Relaxed structures: R-3c LaAlO3(10-14) on P21/m PbTi3O7(100)

2 cells of LaAlO3(10-14) on 2 of PbTi3O7(100), with [20-2-1] along [010]; the film is strained by +0.8% and +0.2% in the plane and −0.1% along its normal. The learned potential PET-MAD placed the film on the substrate, for up to three pairs of terminations. DFT then relaxed up to 6 Å on each side of the interface, with the rest of the substrate held and the rest of the film rigid, and the same atoms of each slab alone.

The interface (28 Al, 28 La, 168 O, 12 Pb and 36 Ti atoms), relaxed in r2SCAN+rVV10:
272
Lattice="7.6159 0 0 0 10.7219 0 0 0 51.84" pbc="T T F"
Pb 2.676 4.617 6.702
Pb 6.484 4.617 6.702
O 1.058 6.358 7.048
O 4.866 6.358 7.048
O 0.904 3.631 7.704
O 4.712 3.631 7.704
O 0.967 9.135 8.14
O 4.775 9.135 8.14
O 2.85 0.628 8.267
O 6.658 0.628 8.267
Ti 2.87 9.646 8.509
Ti 6.678 9.646 8.509
Ti 0.983 7.157 8.595
Ti 4.791 7.157 8.595
O 2.878 7.548 8.961
O 6.686 7.548 8.961
Ti 0.921 3.531 9.529
Ti 4.729 3.531 9.529
O 0.952 5.494 9.586
O 4.76 5.494 9.586
O 2.834 3.2 9.672
O 6.642 3.2 9.672
O 0.935 1.581 10.024
O 4.743 1.581 10.024
Ti 2.84 1.295 10.165
Ti 6.648 1.295 10.165
O 2.861 9.925 10.347
O 6.669 9.925 10.347
O 0.963 7.807 10.894
O 4.771 7.807 10.894
Ti 2.865 8.136 11.209
Ti 6.673 8.136 11.209
Ti 0.963 5.779 11.527
Ti 4.771 5.779 11.527
O 2.862 6.202 11.543
O 6.67 6.202 11.543
O 0.942 3.971 11.554
O 4.75 3.971 11.554
O 2.846 1.447 12.025
O 6.654 1.447 12.025
O 2.856 8.655 12.886
O 6.664 8.655 12.886
Pb 0.952 0.259 13.129
Pb 4.76 0.259 13.129
Pb 2.856 3.487 13.22
Pb 6.664 3.487 13.22
O 0.952 5.813 13.463
O 4.76 5.813 13.463
O 0.952 2.308 14.259
O 4.76 2.308 14.259
O 0.952 8.257 14.845
O 4.76 8.257 14.845
Ti 2.856 8.668 14.825
Ti 6.664 8.668 14.825
O 2.856 10.488 14.8
O 6.664 10.488 14.8
Ti 0.952 6.254 15.177
Ti 4.76 6.254 15.177
O 2.856 6.673 15.499
O 6.664 6.673 15.499
O 0.952 4.526 16
O 4.76 4.526 16
Ti 0.952 2.537 16.099
Ti 4.76 2.537 16.099
O 2.856 2.223 16.263
O 6.664 2.223 16.263
O 0.952 0.587 16.604
O 4.76 0.587 16.604
Ti 2.856 0.273 16.768
Ti 6.664 0.273 16.768
O 2.856 9.005 16.867
O 6.664 9.005 16.867
O 0.952 6.858 17.368
O 4.76 6.858 17.368
Ti 2.856 7.278 17.69
Ti 6.664 7.278 17.69
Ti 0.952 4.864 18.042
Ti 4.76 4.864 18.042
O 2.856 5.274 18.022
O 6.664 5.274 18.022
O 0.952 3.043 18.067
O 4.76 3.043 18.067
O 2.856 0.502 18.608
O 6.664 0.502 18.608
O 2.856 7.719 19.404
O 6.664 7.719 19.404
Pb 0.952 10.045 19.647
Pb 4.76 10.045 19.647
Pb 2.856 2.55 19.738
Pb 6.664 2.55 19.738
O 0.952 4.876 19.98
O 4.76 4.876 19.98
O 4.759 1.392 20.746
O 0.952 1.36 20.848
O 4.76 7.332 21.342
O 2.794 9.558 21.322
O 6.725 9.556 21.321
O 0.952 7.303 21.402
Ti 2.829 7.761 21.361
Ti 6.691 7.758 21.361
Ti 4.761 5.41 21.64
Ti 0.952 5.26 21.706
O 2.857 5.698 21.996
O 6.663 5.697 21.996
O 0.952 3.556 22.549
O 4.759 3.6 22.458
Ti 4.759 1.56 22.605
Ti 0.952 1.684 22.668
O 2.847 1.303 22.785
O 6.672 1.303 22.785
O 4.758 10.367 22.988
O 0.952 10.384 23.238
Ti 2.868 10.15 23.31
Ti 6.652 10.15 23.305
O 2.92 8.035 23.352
O 6.602 8.031 23.353
O 0.951 5.784 23.82
O 4.761 5.942 23.893
Ti 2.814 6.2 24.152
Ti 6.708 6.2 24.159
Ti 4.761 3.803 24.311
O 4.76 2.101 24.484
O 2.938 4.306 24.746
O 6.583 4.306 24.744
O 0.953 2.154 24.769
Ti 0.953 3.857 24.904
O 3.018 10.13 25.111
O 6.498 10.123 25.102
Pb 4.764 8.445 25.287
Pb 0.95 8.777 25.273
O 2.552 6.805 25.767
O 6.963 6.805 25.779
O 0.951 4.318 26.753
O 4.763 1.504 27.153
O 0.942 10.003 27.173
O 4.752 6.87 27.28
La 2.878 0.441 27.866
La 6.605 0.425 27.909
La 2.816 5.784 27.949
La 6.651 5.768 27.962
O 2.85 3.066 28.133
O 6.633 3.156 28.145
Al 0.939 3.197 28.203
O 2.851 8.464 28.215
O 6.62 8.551 28.22
Al 4.745 2.935 28.253
Al 4.74 8.317 28.379
Al 0.936 8.629 28.352
O 0.905 1.605 29.153
O 4.698 4.622 29.171
O 0.898 6.971 29.162
O 4.694 10.006 29.204
O 0.987 4.354 29.553
O 4.782 1.981 29.744
O 4.787 7.349 29.822
O 0.982 9.626 29.777
Al 0.942 0.412 30.793
O 6.652 0.364 30.792
O 2.84 0.532 30.826
Al 4.747 0.478 30.788
La 2.839 3.112 30.821
La 6.649 3.121 30.831
O 6.655 5.701 30.784
Al 0.939 5.761 30.767
Al 4.748 5.822 30.806
O 2.836 5.874 30.799
La 2.841 8.486 30.884
La 6.651 8.507 30.888
O 0.861 1.837 32.062
O 4.682 4.386 32.06
O 0.867 7.188 32.071
O 4.689 9.754 32.075
O 4.843 1.704 32.231
O 1.014 4.494 32.167
O 1.009 9.895 32.244
O 4.836 7.037 32.265
La 2.844 0.435 33.488
La 6.653 0.44 33.487
O 2.846 2.988 33.476
Al 0.944 3.116 33.488
Al 4.752 3.117 33.488
O 6.659 3.244 33.496
La 2.844 5.796 33.488
La 6.653 5.801 33.487
O 2.846 8.349 33.476
Al 0.944 8.477 33.488
Al 4.752 8.478 33.488
O 6.659 8.605 33.496
O 4.832 1.701 34.742
O 1.044 4.535 34.744
O 4.832 7.062 34.742
O 1.044 9.896 34.744
O 0.858 1.852 34.898
O 4.65 4.377 34.9
O 0.858 7.213 34.898
O 4.65 9.738 34.9
O 6.646 0.308 36.142
O 6.646 5.669 36.142
Al 0.937 0.437 36.154
Al 4.745 0.436 36.154
O 2.844 0.564 36.163
La 2.838 3.12 36.153
La 6.645 3.115 36.154
Al 0.937 5.798 36.154
Al 4.745 5.797 36.154
O 2.844 5.925 36.163
La 2.838 8.481 36.153
La 6.645 8.476 36.154
O 4.844 1.854 37.41
O 1.017 4.381 37.408
O 4.844 7.215 37.41
O 1.017 9.742 37.408
O 0.835 1.697 37.566
O 4.659 4.532 37.564
O 0.835 7.058 37.566
O 4.659 9.893 37.564
La 2.83 0.435 38.82
La 6.639 0.44 38.819
O 2.831 2.988 38.808
Al 0.93 3.116 38.82
Al 4.738 3.117 38.82
O 6.644 3.244 38.829
La 2.83 5.796 38.82
La 6.639 5.801 38.819
O 2.831 8.349 38.808
Al 0.93 8.477 38.82
Al 4.738 8.478 38.82
O 6.644 8.605 38.829
O 0.86 1.715 40.084
O 4.653 4.516 40.085
O 0.86 7.075 40.084
O 4.653 9.877 40.085
O 4.81 1.822 40.204
O 1.014 4.41 40.206
O 4.81 7.183 40.204
O 1.014 9.771 40.206
O 6.646 0.345 41.488
Al 4.74 0.42 41.489
Al 0.933 0.452 41.489
O 2.84 0.526 41.503
La 2.831 3.116 41.472
La 6.638 3.12 41.47
O 6.646 5.705 41.488
Al 0.933 5.813 41.489
Al 4.74 5.781 41.489
O 2.84 5.887 41.503
La 2.831 8.477 41.472
La 6.638 8.481 41.47
O 0.879 1.912 42.598
O 4.696 4.32 42.597
O 0.879 7.273 42.598
O 4.696 9.681 42.597
O 4.798 1.687 43.046
O 0.983 4.546 43.046
O 4.798 7.048 43.046
O 0.983 9.907 43.046
Al 0.935 2.897 44.088
Al 4.747 3.336 44.088
Al 0.935 8.258 44.088
Al 4.747 8.697 44.088
La 2.852 0.448 44.215
La 6.659 0.427 44.217
O 2.848 3.066 44.194
O 6.656 3.166 44.205
La 2.852 5.809 44.215
La 6.659 5.788 44.217
O 2.848 8.427 44.194
O 6.656 8.527 44.205
O 0.924 1.42 45.172
O 4.729 4.809 45.172
O 0.924 6.781 45.172
O 4.729 10.17 45.172

The strained slab of R-3c LaAlO3(10-14) alone (28 Al, 28 La and 84 O atoms), relaxed in r2SCAN+rVV10:
140
Lattice="7.6159 0 0 0 10.7219 0 0 0 32" pbc="T T F"
O 4.754 1.433 6.976
O 0.944 4.801 6.976
O 4.754 6.794 6.976
O 0.944 10.162 6.976
La 2.829 0.443 7.917
La 6.637 0.43 7.92
O 2.832 3.077 7.947
La 2.829 5.804 7.917
La 6.637 5.791 7.92
O 2.832 8.438 7.947
O 6.641 3.156 7.956
O 6.641 8.516 7.956
Al 4.742 2.897 8.058
Al 0.936 3.337 8.058
Al 4.742 8.258 8.058
Al 0.936 8.698 8.058
O 0.896 1.683 9.088
O 4.697 4.551 9.087
O 0.897 7.044 9.087
O 4.698 9.912 9.087
O 4.786 1.918 9.547
O 0.987 4.316 9.547
O 4.785 7.279 9.547
O 0.987 9.677 9.547
O 6.649 0.347 10.634
O 2.842 0.524 10.649
O 6.649 5.708 10.633
O 2.842 5.885 10.65
Al 0.939 0.415 10.658
Al 4.748 0.457 10.658
La 2.841 3.115 10.674
La 6.65 3.119 10.673
Al 0.939 5.776 10.658
Al 4.748 5.818 10.658
La 2.841 8.475 10.674
La 6.649 8.48 10.672
O 0.86 1.824 11.934
O 4.68 4.409 11.936
O 0.86 7.184 11.934
O 4.68 9.77 11.936
O 4.841 1.718 12.061
O 1.016 4.516 12.062
O 4.841 7.079 12.061
O 1.017 9.876 12.062
La 2.844 0.433 13.334
La 6.652 0.438 13.334
O 2.845 2.987 13.322
Al 0.943 3.115 13.334
Al 4.751 3.116 13.334
O 6.658 3.243 13.343
La 2.844 5.794 13.334
La 6.652 5.799 13.334
O 2.845 8.348 13.322
Al 0.943 8.476 13.334
Al 4.751 8.477 13.334
O 6.658 8.604 13.343
O 4.831 1.699 14.588
O 1.043 4.533 14.59
O 4.831 7.06 14.588
O 1.043 9.894 14.59
O 0.857 1.85 14.744
O 4.649 4.376 14.746
O 0.857 7.211 14.744
O 4.649 9.737 14.746
O 6.645 0.306 15.989
Al 0.936 0.435 16
Al 4.744 0.434 16
O 2.843 0.562 16.009
La 2.837 3.119 16
La 6.644 3.114 16
O 6.645 5.667 15.989
Al 0.936 5.796 16
Al 4.744 5.795 16
O 2.843 5.923 16.009
La 2.837 8.48 16
La 6.644 8.475 16
O 4.843 1.853 17.256
O 1.016 4.38 17.254
O 4.843 7.214 17.256
O 1.016 9.741 17.254
O 0.834 1.695 17.412
O 4.658 4.531 17.41
O 0.834 7.056 17.412
O 4.658 9.892 17.41
La 2.829 0.433 18.666
La 6.638 0.438 18.666
O 2.83 2.987 18.654
Al 0.929 3.115 18.666
Al 4.737 3.116 18.666
O 6.643 3.243 18.675
La 2.829 5.794 18.666
La 6.638 5.799 18.666
O 2.83 8.348 18.654
Al 0.929 8.476 18.666
Al 4.737 8.477 18.666
O 6.643 8.604 18.675
O 0.859 1.713 19.93
O 4.652 4.515 19.931
O 0.859 7.074 19.93
O 4.652 9.876 19.931
O 4.809 1.82 20.051
O 1.013 4.409 20.052
O 4.809 7.181 20.051
O 1.013 9.77 20.052
O 6.645 0.343 21.334
Al 4.739 0.419 21.335
Al 0.932 0.451 21.335
O 2.839 0.525 21.349
La 2.83 3.115 21.319
La 6.637 3.119 21.317
O 6.645 5.704 21.334
Al 0.932 5.812 21.335
Al 4.739 5.779 21.335
O 2.839 5.886 21.349
La 2.83 8.476 21.319
La 6.637 8.48 21.317
O 0.878 1.91 22.445
O 4.695 4.319 22.444
O 0.878 7.271 22.445
O 4.695 9.68 22.444
O 4.797 1.685 22.893
O 0.982 4.545 22.892
O 4.797 7.046 22.893
O 0.982 9.906 22.892
Al 0.934 2.895 23.934
Al 4.745 3.335 23.934
Al 0.934 8.256 23.934
Al 4.745 8.695 23.934
O 2.847 3.064 24.041
O 2.847 8.425 24.041
La 2.851 0.446 24.061
La 6.658 0.426 24.063
O 6.655 3.165 24.052
La 2.851 5.807 24.061
La 6.658 5.787 24.063
O 6.655 8.526 24.052
O 0.923 1.419 25.019
O 4.728 4.808 25.018
O 0.923 6.78 25.019
O 4.728 10.169 25.018
